Relaxed point defects in Sr4ZrIr2O9 (P321)

Each is one defect in a periodic cell, named by the atoms that it adds and removes. Nearby atoms may have rearranged, and its site needn't be the most stable one. Unless it was free, the lattice is the bulk crystal's, which may come from another functional.

Zr in place of one O atom (Ir12O53Sr24Zr7, charge +2), loosely relaxed in r2SCAN:
96
Lattice="9.6668 0 0 4.8334 8.3717 0 0 0 16.6096" pbc="T T T"
O 5.766 1.469 0.457
O 3.288 2.634 0.582
O 5.526 4.192 0.571
Ir 9.672 5.552 0.751
O 8.745 1.221 1.279
O 4.125 6.84 1.279
Sr 11.469 7.875 1.307
O 1.641 0.056 1.38
Zr 4.928 2.721 1.941
Sr 10.916 2.641 2.034
Sr 6.612 5.898 1.981
O 11.267 5.372 2.116
O 9.129 7.049 2.144
O 8.81 4.424 2.261
Ir 14.12 8.232 2.737
O 6.174 1.543 3.365
O 3.394 2.461 3.37
O 5.599 4.132 3.362
Ir 9.818 5.692 3.578
Sr 3.326 5.186 3.988
O 10.1 1.345 4.054
Zr 12.088 8.37 4.147
O 5.278 7.03 4.238
Sr 7.678 8.37 4.16
Sr 8.153 3.196 4.312
Ir 4.981 2.684 4.722
O 10.433 4.245 4.938
O 8.227 5.907 4.928
O 10.997 6.842 4.942
Ir 9.282 0.135 5.549
O 3.969 3.947 6.042
O 4.294 1.325 6.152
O 6.431 3.004 6.183
Sr 1.771 2.475 6.314
Sr 6.082 5.726 6.268
Zr 9.762 5.654 6.358
O 6.48 8.317 6.917
Sr 6.631 0.496 6.99
O 8.956 1.526 7.009
O 13.586 7.14 7.007
Ir 4.837 2.82 7.548
O 10.355 4.177 7.727
O 8.121 5.737 7.716
O 10.6 6.904 7.849
Zr 0.079 0.047 8.342
Sr 3.553 0.013 8.375
Sr 7.897 3.223 8.393
Sr 3.07 5.307 8.366
O 5.747 1.545 8.946
O 3.228 2.673 8.852
O 5.476 4.287 8.875
Ir 9.668 5.585 9.101
O 8.846 1.392 9.735
O 4.096 7.003 9.726
O 1.638 0.071 9.791
Zr 4.81 2.829 10.342
Sr 10.933 2.813 10.435
Sr 6.613 5.899 10.437
O 8.727 4.323 10.491
O 11.229 5.411 10.495
O 9.041 7.009 10.499
Sr 11.442 8.048 10.511
Ir 9.671 0.019 11.055
O 5.792 1.561 11.712
O 3.257 2.599 11.719
O 5.431 4.267 11.718
Ir 9.663 5.571 11.883
Sr 8.104 2.723 12.425
O 5.593 7.055 12.433
O 0.762 1.312 12.468
Sr 3.271 5.646 12.484
Sr 7.942 8.37 12.455
O 12.983 8.37 12.452
Ir 4.829 2.798 13.024
O 10.263 4.103 13.191
O 8.091 5.77 13.189
O 10.626 6.809 13.194
Ir 4.839 8.349 13.846
Sr 6.608 0.322 14.392
O 4.207 1.361 14.41
O 6.396 2.958 14.412
O 3.895 4.044 14.418
Sr 1.777 2.47 14.468
Sr 6.1 5.555 14.471
Zr 9.643 5.542 14.566
O 6.473 8.296 15.113
O 8.933 1.368 15.173
O 13.677 6.975 15.163
Ir 4.837 2.785 15.809
O 10.308 4.084 16.032
O 10.579 6.828 15.962
O 8.062 5.696 16.056
Sr 7.906 3.062 16.537
Sr 3.062 5.144 16.513
Sr 8.386 8.363 16.537
Zr 4.91 8.319 16.558

Zr in place of one O atom (Ir12O53Sr24Zr7, charge +4), loosely relaxed in r2SCAN:
96
Lattice="9.6668 0 0 4.8334 8.3717 0 0 0 16.6096" pbc="T T T"
O 5.775 1.506 0.446
O 3.27 2.65 0.57
O 5.506 4.238 0.561
Ir 9.689 5.591 0.762
Sr 11.495 7.913 1.233
O 1.587 0.062 1.427
O 8.762 1.212 1.399
O 4.149 6.927 1.406
Zr 4.908 2.753 1.906
Sr 10.938 2.703 2.009
Sr 6.647 5.894 1.973
O 11.293 5.44 2.124
O 9.148 7.096 2.156
O 8.858 4.461 2.283
Ir 14.159 8.265 2.865
O 6.122 1.513 3.304
O 3.396 2.482 3.366
O 5.622 4.111 3.373
Ir 9.837 5.733 3.593
Sr 3.301 5.133 4.017
O 10.137 1.362 4.056
Zr 11.886 8.34 4.117
O 5.303 6.985 4.236
Sr 7.8 8.367 4.173
Sr 8.127 3.226 4.287
Ir 4.989 2.649 4.715
O 10.456 4.262 4.932
O 8.235 5.884 4.932
O 10.929 6.875 5.049
Ir 9.304 0.081 5.413
O 4 3.912 6.035
O 4.293 1.278 6.138
O 6.446 2.937 6.176
Sr 1.795 2.471 6.323
Sr 6.102 5.652 6.286
Zr 9.735 5.61 6.408
O 8.961 1.425 6.867
O 13.587 7.141 6.882
O 6.419 8.301 6.854
Sr 6.637 0.443 7.028
Ir 4.844 2.773 7.54
O 10.329 4.115 7.745
O 8.091 5.71 7.734
O 10.6 6.86 7.874
Zr 0.085 0.005 8.337
Sr 7.893 3.182 8.375
Sr 3.063 5.273 8.355
Sr 8.367 8.356 8.367
O 3.226 2.645 8.831
O 5.474 4.247 8.855
O 5.729 1.502 8.951
Ir 9.65 5.545 9.11
O 8.856 1.361 9.661
O 4.091 6.978 9.679
O 1.619 0.038 9.772
Zr 4.795 2.805 10.342
Sr 10.921 2.795 10.427
Sr 6.606 5.87 10.44
O 8.707 4.289 10.492
O 11.209 5.383 10.492
O 9.02 6.978 10.488
Sr 11.403 8.016 10.538
Ir 9.647 0 11.037
O 5.76 1.541 11.731
O 3.24 2.597 11.723
O 5.417 4.25 11.709
Ir 9.64 5.551 11.882
Sr 8.072 2.753 12.436
O 5.556 7.07 12.438
O 12.978 8.362 12.448
O 10.388 1.282 12.455
Sr 3.24 5.602 12.469
Sr 7.946 8.357 12.458
Ir 4.81 2.801 13.028
O 10.252 4.102 13.199
O 8.073 5.755 13.191
O 10.591 6.813 13.172
Ir 14.483 8.352 13.856
Sr 6.572 0.339 14.35
O 4.192 1.375 14.426
O 6.382 2.97 14.416
O 3.88 4.062 14.418
Sr 1.775 2.483 14.458
Sr 6.089 5.557 14.479
Zr 9.631 5.548 14.566
O 6.462 8.311 15.119
O 8.926 1.377 15.212
O 13.689 6.992 15.23
Ir 4.826 2.81 15.803
O 10.563 6.857 15.948
O 10.312 4.109 16.056
O 8.066 5.706 16.082
Sr 3.54 0.009 16.544
Sr 7.904 3.082 16.546
Sr 3.068 5.167 16.53
Zr 4.924 8.35 16.549

Zr in place of one O atom (Ir12O53Sr24Zr7, charge -2), loosely relaxed in r2SCAN:
96
Lattice="9.6668 0 0 4.8334 8.3717 0 0 0 16.6096" pbc="T T T"
Sr 7.893 2.873 0.023
O 5.772 1.234 0.232
O 3.324 2.411 0.544
O 5.545 3.934 0.608
Ir 9.722 5.37 0.754
O 8.925 1.043 1.283
O 4.374 6.637 1.338
Sr 11.724 7.72 1.291
O 6.512 8.259 1.329
Zr 4.999 2.421 2.025
Sr 10.941 2.562 2.022
O 8.783 4.038 2.024
Sr 6.768 5.701 2.031
O 9.179 6.939 1.991
O 11.376 5.305 2.058
O 6.497 1.192 2.654
Ir 4.826 8.111 2.787
O 5.722 3.822 3.342
O 3.385 2.267 3.388
Ir 10.081 5.938 3.553
O 9.939 1.365 4.04
Sr 3.532 5.342 4.024
O 5.756 6.739 4.027
Sr 8.026 3.118 4.17
Zr 6.295 0.05 4.274
Sr 7.646 8.304 4.51
Ir 4.942 2.512 4.787
O 8.376 5.819 4.825
O 10.78 4.612 4.97
Ir 8.726 0.195 5.166
O 9.906 7.865 5.836
Sr 6.085 5.753 6.225
O 3.929 1.687 6.348
Sr 1.706 2.708 6.264
O 6.337 3.11 6.255
O 3.899 4.438 6.339
Zr 9.806 5.9 6.321
O 6.456 8.268 6.84
O 9.036 1.659 6.893
O 13.331 7.371 6.87
Sr 6.639 0.71 7.172
Ir 4.734 3.06 7.614
O 8.155 5.864 7.706
O 10.326 4.314 7.769
Zr 9.732 0.151 8.108
O 10.693 6.988 8.108
Sr 3.556 0.081 8.274
Sr 7.932 3.362 8.316
Sr 12.666 5.454 8.346
O 3.157 2.925 8.949
O 5.542 1.614 9.005
O 5.566 4.397 8.974
Ir 9.64 5.652 9.172
O 8.787 1.437 9.637
O 4.125 7.125 9.58
O 1.584 0.201 9.681
Zr 4.773 2.947 10.358
Sr 10.898 2.855 10.421
Sr 6.605 5.977 10.403
O 8.653 4.342 10.533
Sr 11.406 8.08 10.469
O 11.2 5.445 10.57
O 9.004 7.062 10.605
Ir 9.644 0.075 10.975
O 5.811 1.624 11.673
O 3.217 2.657 11.755
O 5.427 4.339 11.811
Ir 9.631 5.566 11.938
O 5.595 7.08 12.33
Sr 8.074 2.68 12.388
O 12.966 8.332 12.422
O 10.388 1.289 12.48
Sr 7.914 8.337 12.486
Sr 12.893 5.635 12.554
Ir 4.823 2.789 13.02
O 10.249 4.044 13.18
O 8.096 5.777 13.274
O 10.639 6.742 13.259
Ir 4.832 8.266 13.809
O 4.196 1.266 14.315
O 6.425 2.879 14.368
O 3.861 3.994 14.427
Sr 6.609 0.258 14.457
Sr 1.794 2.393 14.463
Sr 6.105 5.435 14.464
Zr 9.669 5.43 14.635
O 4.023 6.85 15.144
O 6.502 8.194 15.056
O 8.933 1.215 15.196
Ir 4.839 2.645 15.765
O 10.367 3.906 16.017
O 10.632 6.697 15.976
O 8.079 5.514 16.069
Sr 8.456 8.221 16.546
Sr 3.168 4.975 16.601
Zr 4.989 8.161 16.555

Zr in place of one O atom (Ir12O53Sr24Zr7, charge -4), loosely relaxed in r2SCAN:
96
Lattice="9.6668 0 0 4.8334 8.3717 0 0 0 16.6096" pbc="T T T"
Sr 7.835 2.754 0.031
O 5.744 1.164 0.137
Zr 4.975 8.067 0.093
O 3.297 2.358 0.489
O 5.537 3.861 0.54
Ir 9.627 5.271 0.713
O 4.363 6.462 1.152
Sr 11.581 7.57 1.228
O 8.776 0.839 1.4
O 6.549 8.27 1.372
O 8.691 3.922 1.943
O 9.082 6.859 1.912
Zr 5.024 2.347 1.982
Sr 10.844 2.43 2.02
O 11.244 5.166 2.042
Sr 6.674 5.617 1.989
O 6.377 1.038 2.571
Ir 14.025 7.748 2.998
O 5.818 3.71 3.267
O 3.494 2.221 3.37
Ir 9.936 5.925 3.523
Sr 3.371 5 4.018
O 5.474 6.418 4.018
Sr 2.571 0.033 4.219
Zr 11.813 8.337 4.154
O 10.325 1.93 4.285
Sr 8.218 3.345 4.281
Ir 5.103 2.453 4.767
O 8.322 6.162 4.909
O 10.602 4.639 5.022
Ir 9.194 0.608 5.309
O 11.298 7.238 5.759
Sr 1.814 2.773 6.336
O 6.402 3.205 6.257
Sr 5.987 5.918 6.282
Zr 9.843 6.021 6.308
O 4.222 1.51 6.365
O 3.826 4.447 6.366
O 1.714 0.115 6.916
O 13.625 7.525 6.908
Sr 6.728 0.796 7.046
O 9.18 1.907 7.143
Ir 4.776 3.098 7.577
O 10.343 4.516 7.753
O 8.109 6.019 7.803
Zr 9.801 0.308 8.207
O 10.542 7.231 8.158
Sr 12.642 5.638 8.257
Sr 3.566 0.215 8.398
Sr 7.903 3.486 8.351
O 3.154 2.926 8.886
O 5.441 4.548 8.922
O 5.712 1.769 8.963
Ir 9.621 5.785 9.195
O 13.755 7.239 9.614
O 1.614 0.257 9.813
O 8.786 1.556 9.812
Zr 4.766 3.014 10.293
Sr 10.893 2.951 10.439
Sr 6.579 6.039 10.391
Sr 11.431 8.158 10.432
O 8.647 4.415 10.513
O 11.227 5.53 10.578
O 8.988 7.133 10.668
Ir 9.633 0.123 11.049
O 5.801 1.677 11.603
O 3.22 2.644 11.679
O 5.405 4.362 11.768
Ir 9.629 5.589 11.935
Sr 8.05 2.688 12.321
O 5.558 7.069 12.356
O 8.097 0.004 12.456
O 10.398 1.299 12.549
Sr 7.841 8.357 12.47
Sr 12.886 5.687 12.582
Ir 4.802 2.79 12.965
O 10.251 4.018 13.122
O 8.052 5.73 13.23
O 10.628 6.711 13.291
Ir 4.805 8.248 13.859
O 4.168 1.246 14.236
O 6.408 2.85 14.317
O 3.822 3.961 14.391
Sr 6.606 0.22 14.474
Sr 1.757 2.337 14.501
Sr 6.063 5.42 14.485
Zr 9.606 5.361 14.604
O 3.952 6.82 15.097
O 6.459 8.11 15.089
O 8.937 1.138 15.295
Ir 4.809 2.597 15.706
O 10.54 6.612 15.933
O 10.286 3.822 15.968
O 8.004 5.441 16.017
Sr 8.413 8.172 16.517
Sr 3.079 4.88 16.559

Zr in place of one O atom (Ir12O53Sr24Zr7, charge +3, atomic moments summing to 1 μB), loosely relaxed in r2SCAN:
96
Lattice="9.6668 0 0 4.8334 8.3717 0 0 0 16.6096" pbc="T T T"
O 5.775 1.492 0.447
O 3.278 2.648 0.57
O 5.515 4.224 0.562
Ir 9.684 5.572 0.756
O 8.757 1.21 1.346
Sr 11.485 7.897 1.265
O 1.621 0.055 1.388
O 4.138 6.898 1.356
Zr 4.916 2.743 1.916
Sr 10.926 2.672 2.019
Sr 6.631 5.903 1.977
O 11.281 5.405 2.122
O 9.142 7.074 2.15
O 8.832 4.443 2.266
Ir 14.118 8.254 2.82
O 6.139 1.529 3.322
O 3.396 2.474 3.365
O 5.606 4.124 3.362
Ir 9.825 5.71 3.586
Sr 3.314 5.167 4.006
O 10.12 1.362 4.057
Zr 11.964 8.365 4.141
O 5.29 7.008 4.239
Sr 7.743 8.37 4.161
Sr 8.142 3.211 4.294
Ir 4.987 2.669 4.715
O 10.439 4.252 4.938
O 8.23 5.895 4.932
O 10.962 6.853 4.994
Ir 9.278 0.113 5.47
O 3.989 3.931 6.038
O 4.302 1.301 6.145
O 6.443 2.973 6.176
Sr 1.788 2.471 6.318
Sr 6.092 5.695 6.281
Zr 9.748 5.632 6.385
O 8.966 1.47 6.934
O 13.59 7.155 6.944
O 6.455 8.316 6.903
Sr 6.645 0.473 7.023
Ir 4.847 2.8 7.544
O 10.343 4.146 7.738
O 8.108 5.725 7.729
O 10.605 6.883 7.86
Zr 0.092 0.03 8.351
Sr 3.55 0.005 8.375
Sr 7.902 3.204 8.383
Sr 3.07 5.296 8.356
O 3.233 2.665 8.842
O 5.48 4.275 8.861
O 5.747 1.532 8.952
Ir 9.665 5.569 9.106
O 8.858 1.385 9.696
O 4.096 6.995 9.699
O 1.639 0.06 9.793
Zr 4.809 2.825 10.342
Sr 10.932 2.81 10.438
Sr 6.617 5.889 10.442
O 8.723 4.311 10.492
O 11.226 5.402 10.492
O 9.037 6.999 10.494
Sr 11.429 8.035 10.528
Ir 9.663 0.014 11.048
O 5.785 1.558 11.719
O 3.256 2.601 11.721
O 5.433 4.264 11.715
Ir 9.66 5.566 11.883
Sr 8.094 2.739 12.427
O 5.575 7.064 12.437
O 10.41 1.303 12.465
Sr 3.261 5.629 12.48
Sr 7.943 8.369 12.455
O 12.984 8.37 12.452
Ir 4.827 2.803 13.025
O 10.266 4.106 13.193
O 8.089 5.768 13.188
O 10.619 6.812 13.187
Ir 4.831 8.353 13.853
Sr 6.596 0.335 14.373
O 4.205 1.372 14.415
O 6.395 2.968 14.415
O 3.891 4.056 14.417
Sr 1.782 2.48 14.462
Sr 6.1 5.557 14.469
Zr 9.643 5.546 14.566
O 6.476 8.306 15.108
O 8.934 1.375 15.201
O 13.692 6.982 15.203
Ir 4.835 2.802 15.804
O 10.313 4.095 16.046
O 10.579 6.841 15.954
O 8.069 5.702 16.067
Sr 3.552 0 16.535
Sr 7.907 3.073 16.547
Sr 3.069 5.163 16.523
Zr 4.927 8.336 16.548

Zr in place of one O atom (Ir12O53Sr24Zr7, charge +1, atomic moments summing to 0.7 μB), loosely relaxed in r2SCAN:
96
Lattice="9.6668 0 0 4.8334 8.3717 0 0 0 16.6096" pbc="T T T"
O 5.773 1.475 0.421
O 3.275 2.643 0.543
O 5.524 4.214 0.542
Ir 9.669 5.541 0.765
O 1.704 0.051 1.326
O 8.781 1.284 1.295
O 4.114 6.876 1.313
Sr 11.483 7.884 1.333
Zr 4.908 2.729 1.911
Sr 10.922 2.65 2.046
Sr 6.607 5.915 2.008
O 11.252 5.344 2.122
O 9.123 7.033 2.152
O 8.806 4.413 2.276
Ir 14.158 8.3 2.763
O 6.064 1.516 3.269
O 5.575 4.132 3.333
O 3.383 2.471 3.351
Ir 9.798 5.681 3.599
Sr 3.34 5.279 3.978
O 10.166 1.364 4.112
Zr 11.967 8.368 4.147
O 5.334 7.006 4.186
Sr 7.705 8.37 4.161
Sr 8.163 3.098 4.318
Ir 4.963 2.693 4.7
O 8.213 5.893 4.945
O 10.404 4.24 4.965
O 10.891 6.861 5.035
Ir 9.321 0.069 5.531
O 3.969 3.957 6.026
O 4.285 1.341 6.144
O 6.416 3.032 6.177
Sr 1.765 2.458 6.287
Sr 6.087 5.716 6.256
Zr 9.74 5.643 6.386
Sr 6.646 0.489 6.962
O 8.946 1.494 6.981
O 13.618 7.08 6.996
O 6.538 8.32 6.964
Ir 4.833 2.831 7.535
O 10.353 4.158 7.755
O 8.106 5.73 7.753
O 10.603 6.899 7.881
Zr 0.096 0.03 8.296
Sr 3.574 0.025 8.399
Sr 7.901 3.206 8.384
Sr 3.066 5.299 8.363
O 5.756 1.558 8.936
O 3.231 2.67 8.856
O 5.477 4.291 8.871
Ir 9.668 5.576 9.12
O 8.851 1.378 9.714
O 4.1 7.001 9.718
O 1.634 0.071 9.797
Zr 4.812 2.834 10.329
Sr 10.931 2.799 10.422
Sr 6.609 5.903 10.42
O 8.722 4.313 10.508
O 11.232 5.406 10.511
O 9.044 7.008 10.516
Sr 11.451 8.055 10.494
Ir 9.666 0.017 11.05
O 5.798 1.567 11.699
O 3.258 2.594 11.708
O 5.426 4.276 11.706
Ir 9.664 5.567 11.899
Sr 8.108 2.713 12.427
O 5.588 7.054 12.436
O 10.424 1.313 12.467
Sr 3.275 5.657 12.48
Sr 7.926 8.37 12.456
O 12.975 8.37 12.452
Ir 4.83 2.803 13.009
O 10.257 4.094 13.202
O 8.092 5.777 13.2
O 10.633 6.803 13.209
Ir 4.835 8.351 13.852
Sr 6.619 0.316 14.41
O 4.21 1.364 14.392
O 6.401 2.964 14.395
O 3.89 4.057 14.401
Sr 1.774 2.467 14.485
Sr 6.099 5.569 14.485
Zr 9.646 5.538 14.579
O 6.471 8.297 15.105
O 8.939 1.37 15.184
O 13.686 6.99 15.187
Ir 4.837 2.796 15.787
O 10.31 4.08 16.036
O 10.589 6.815 15.973
O 8.066 5.699 16.052
Sr 7.905 3.071 16.541
Sr 3.067 5.164 16.522
Sr 8.409 8.35 16.509
Zr 4.931 8.338 16.605

Zr in place of one O atom (Ir12O53Sr24Zr7, charge -1, atomic moments summing to 1 μB), loosely relaxed in r2SCAN:
96
Lattice="9.6668 0 0 4.8334 8.3717 0 0 0 16.6096" pbc="T T T"
O 5.784 1.301 0.285
O 3.275 2.467 0.503
O 5.534 4.032 0.545
Ir 9.719 5.409 0.766
O 8.833 1.068 1.309
O 4.318 6.687 1.346
O 6.469 8.31 1.339
Sr 11.661 7.797 1.369
Zr 4.935 2.516 1.906
Sr 10.912 2.58 2.024
O 8.771 4.073 2.036
Sr 6.754 5.734 1.998
O 9.162 6.952 2.035
O 11.363 5.324 2.073
Ir 4.787 8.135 2.792
O 6.207 1.211 2.871
O 3.406 2.257 3.333
O 5.678 3.873 3.293
Ir 10.074 5.922 3.583
Sr 3.548 5.344 4.003
O 5.768 6.762 4
O 9.929 1.37 4.072
Sr 8.016 3.119 4.167
Zr 11.145 8.26 4.363
Sr 7.662 8.289 4.453
Ir 4.942 2.548 4.732
O 8.383 5.795 4.848
O 10.757 4.562 4.976
Ir 8.728 0.164 5.184
O 9.926 7.866 5.899
O 6.363 3.069 6.221
Sr 6.106 5.762 6.207
O 3.966 1.694 6.274
Sr 1.684 2.641 6.256
O 3.964 4.36 6.287
Zr 9.81 5.857 6.356
O 6.499 8.281 6.838
O 9.051 1.607 6.897
O 13.404 7.302 6.861
Sr 6.713 0.661 7.231
Ir 4.775 3.012 7.589
O 8.16 5.837 7.72
O 10.34 4.267 7.777
Zr 0.104 0.109 8.127
O 10.74 6.94 8.111
Sr 3.586 0.067 8.277
Sr 7.949 3.338 8.324
Sr 12.705 5.403 8.334
O 3.187 2.873 8.915
O 5.568 1.584 9.005
O 5.579 4.355 8.96
Ir 9.659 5.622 9.176
O 8.788 1.393 9.618
O 4.152 7.074 9.585
O 1.61 0.171 9.686
Sr 10.909 2.832 10.403
Zr 4.785 2.917 10.356
Sr 6.613 5.956 10.408
O 8.665 4.324 10.537
Sr 11.419 8.055 10.488
O 11.215 5.415 10.567
O 9.023 7.044 10.59
Ir 9.654 0.054 10.972
O 5.81 1.601 11.685
O 3.224 2.628 11.736
O 5.43 4.322 11.793
Ir 9.642 5.557 11.941
O 5.601 7.076 12.345
Sr 8.084 2.684 12.404
O 12.978 8.332 12.415
O 10.391 1.292 12.461
Sr 12.908 5.632 12.527
Sr 7.921 8.353 12.462
Ir 4.821 2.788 13.014
O 10.241 4.054 13.207
O 8.108 5.797 13.274
O 10.655 6.75 13.251
Ir 4.834 8.286 13.808
O 4.196 1.278 14.336
Sr 6.616 0.267 14.447
O 6.414 2.899 14.376
O 3.862 4.004 14.422
Sr 1.783 2.407 14.469
Sr 6.107 5.47 14.457
Zr 9.673 5.469 14.635
O 4.011 6.885 15.141
O 6.482 8.217 15.081
O 8.933 1.259 15.183
Ir 4.832 2.679 15.755
O 10.356 3.95 16.026
O 10.636 6.745 16.004
O 8.084 5.57 16.079
Sr 7.916 2.936 16.589
Sr 3.128 5.047 16.566
Zr 4.942 8.199 16.556
Sr 8.43 8.238 16.55

Zr in place of one O atom (Ir12O53Sr24Zr7, charge -3, atomic moments summing to 1 μB), loosely relaxed in r2SCAN:
96
Lattice="9.6668 0 0 4.8334 8.3717 0 0 0 16.6096" pbc="T T T"
Zr 5.029 8.217 0.019
O 5.841 1.275 0.211
O 3.378 2.44 0.486
O 5.582 3.995 0.593
Ir 9.728 5.379 0.731
O 8.917 1.118 1.349
Sr 11.75 7.707 1.333
O 4.364 6.735 1.415
O 6.568 8.348 1.356
Sr 11.008 2.605 1.945
Zr 5.047 2.444 1.997
O 8.773 4.029 1.987
O 9.128 6.913 1.979
O 11.329 5.286 2.071
Sr 6.78 5.71 2.175
O 6.377 1.085 2.686
Ir 4.786 8.209 2.879
O 3.435 2.412 3.306
O 5.853 3.76 3.338
Ir 9.923 5.833 3.56
O 10.341 1.443 3.957
Sr 8.119 2.674 4.036
Sr 3.346 5.002 4.003
O 5.596 6.773 4.127
Zr 10.792 8.218 4.249
Sr 2.65 0.023 4.553
Ir 4.949 2.52 4.763
O 8.258 5.763 4.819
Ir 13.149 7.759 4.92
O 10.629 4.521 4.964
O 9.658 7.861 5.914
O 6.324 3.064 6.247
Sr 6.069 5.696 6.213
O 3.856 1.753 6.304
Sr 1.554 2.64 6.261
Zr 9.725 5.869 6.314
O 3.872 4.456 6.358
O 13.378 7.383 6.928
O 6.437 8.3 6.869
Sr 6.69 0.708 7.042
O 9.05 1.762 7.08
Ir 4.717 3.061 7.594
O 8.116 5.864 7.749
O 10.321 4.345 7.786
Zr 9.72 0.196 8.118
O 10.711 7.003 8.077
Sr 3.576 0.104 8.219
Sr 12.659 5.469 8.34
Sr 7.91 3.371 8.377
O 5.594 1.618 8.95
O 3.155 2.931 8.953
O 5.567 4.399 8.955
Ir 9.645 5.69 9.172
O 4.134 7.127 9.639
O 1.593 0.241 9.704
O 8.752 1.456 9.794
Zr 4.787 2.941 10.315
Sr 10.908 2.87 10.415
Sr 6.604 6.019 10.368
Sr 11.452 8.116 10.421
O 8.658 4.396 10.547
O 11.221 5.466 10.556
O 9.035 7.105 10.613
Ir 9.672 0.076 11.029
O 5.814 1.623 11.654
O 3.238 2.67 11.745
O 5.446 4.345 11.755
Ir 9.666 5.602 11.939
Sr 8.1 2.67 12.328
O 5.64 7.075 12.385
Sr 3.105 0.009 12.45
O 0.756 1.297 12.52
Sr 3.286 5.672 12.482
O 12.998 8.337 12.467
Ir 4.855 2.817 12.995
O 10.247 4.048 13.166
O 8.146 5.86 13.28
O 10.719 6.743 13.266
Ir 4.871 8.28 13.863
O 4.245 1.296 14.306
O 6.478 2.915 14.327
O 3.902 4.04 14.41
Sr 6.65 0.28 14.469
Sr 1.845 2.423 14.453
Sr 6.15 5.478 14.46
Zr 9.713 5.456 14.618
O 6.534 8.235 15.105
O 8.975 1.237 15.244
O 4.092 6.878 15.227
Ir 4.898 2.69 15.738
O 10.422 3.932 16
O 8.112 5.539 16.031
O 10.664 6.723 15.984
Sr 8.491 8.239 16.55
Sr 7.922 2.928 16.59
Sr 3.216 5.013 16.604

Zr in place of one O atom (Ir12O53Sr24Zr7, charge -5, atomic moments summing to 0.7 μB), loosely relaxed in r2SCAN:
96
Lattice="9.6668 0 0 4.8334 8.3717 0 0 0 16.6096" pbc="T T T"
Sr 7.828 2.727 0.038
O 5.746 1.146 0.136
Zr 4.985 8.059 0.108
O 3.298 2.34 0.462
O 5.533 3.846 0.529
Ir 9.616 5.252 0.716
O 4.367 6.446 1.145
Sr 11.596 7.549 1.278
O 6.585 8.267 1.328
O 8.802 0.844 1.406
O 8.674 3.886 1.924
O 9.068 6.844 1.911
Zr 5.011 2.337 1.991
Sr 10.837 2.422 2.024
O 11.219 5.146 2.047
Sr 6.672 5.609 1.997
O 6.394 1.06 2.573
Ir 14.073 7.744 3.005
O 5.787 3.722 3.249
O 3.449 2.236 3.341
Ir 9.876 5.902 3.552
Sr 3.346 5.022 4.024
O 5.485 6.379 4.023
Sr 2.531 0.025 4.207
Zr 11.814 8.32 4.154
O 10.329 1.967 4.282
Sr 8.189 3.321 4.281
Ir 5.042 2.483 4.736
O 8.278 6.141 4.937
O 10.563 4.622 5.034
Ir 9.233 0.611 5.304
O 11.32 7.197 5.767
O 6.375 3.23 6.25
Sr 1.814 2.782 6.323
Sr 5.982 5.929 6.28
Zr 9.83 6.024 6.301
O 4.204 1.535 6.366
O 3.809 4.489 6.393
O 13.647 7.521 6.9
O 1.746 0.121 6.952
Sr 6.736 0.814 6.992
O 9.178 1.924 7.146
Ir 4.765 3.121 7.577
O 10.337 4.528 7.765
O 8.108 6.037 7.83
Zr 9.809 0.319 8.19
O 10.541 7.249 8.16
Sr 7.904 3.503 8.336
Sr 12.63 5.668 8.252
Sr 3.578 0.237 8.406
O 5.726 1.786 8.944
O 3.148 2.939 8.892
O 5.445 4.563 8.927
Ir 9.627 5.802 9.204
O 13.763 7.256 9.609
O 1.618 0.273 9.82
O 8.795 1.574 9.819
Zr 4.77 3.024 10.279
Sr 10.897 2.964 10.436
Sr 6.582 6.056 10.377
Sr 11.446 8.176 10.408
O 8.649 4.426 10.517
O 11.237 5.541 10.591
O 8.999 7.145 10.688
Ir 9.637 0.133 11.047
O 5.811 1.688 11.585
O 3.226 2.645 11.672
O 5.409 4.368 11.766
Ir 9.637 5.592 11.947
Sr 8.056 2.685 12.313
O 5.561 7.069 12.347
O 8.095 0.005 12.455
Sr 7.834 8.359 12.469
O 10.403 1.3 12.558
Sr 12.894 5.693 12.589
Ir 4.809 2.787 12.954
O 10.249 4.011 13.128
O 8.058 5.729 13.238
O 10.641 6.696 13.312
Ir 4.808 8.241 13.859
O 4.178 1.234 14.217
O 6.418 2.84 14.305
O 3.825 3.951 14.388
Sr 6.623 0.204 14.496
Sr 1.76 2.322 14.517
Sr 6.068 5.409 14.488
Zr 9.609 5.351 14.62
O 3.96 6.804 15.088
O 6.463 8.096 15.078
O 8.944 1.123 15.298
Ir 4.816 2.58 15.698
O 10.287 3.808 15.969
O 7.998 5.429 16.013
O 10.555 6.594 15.952
Sr 8.429 8.152 16.504
Sr 3.083 4.863 16.576
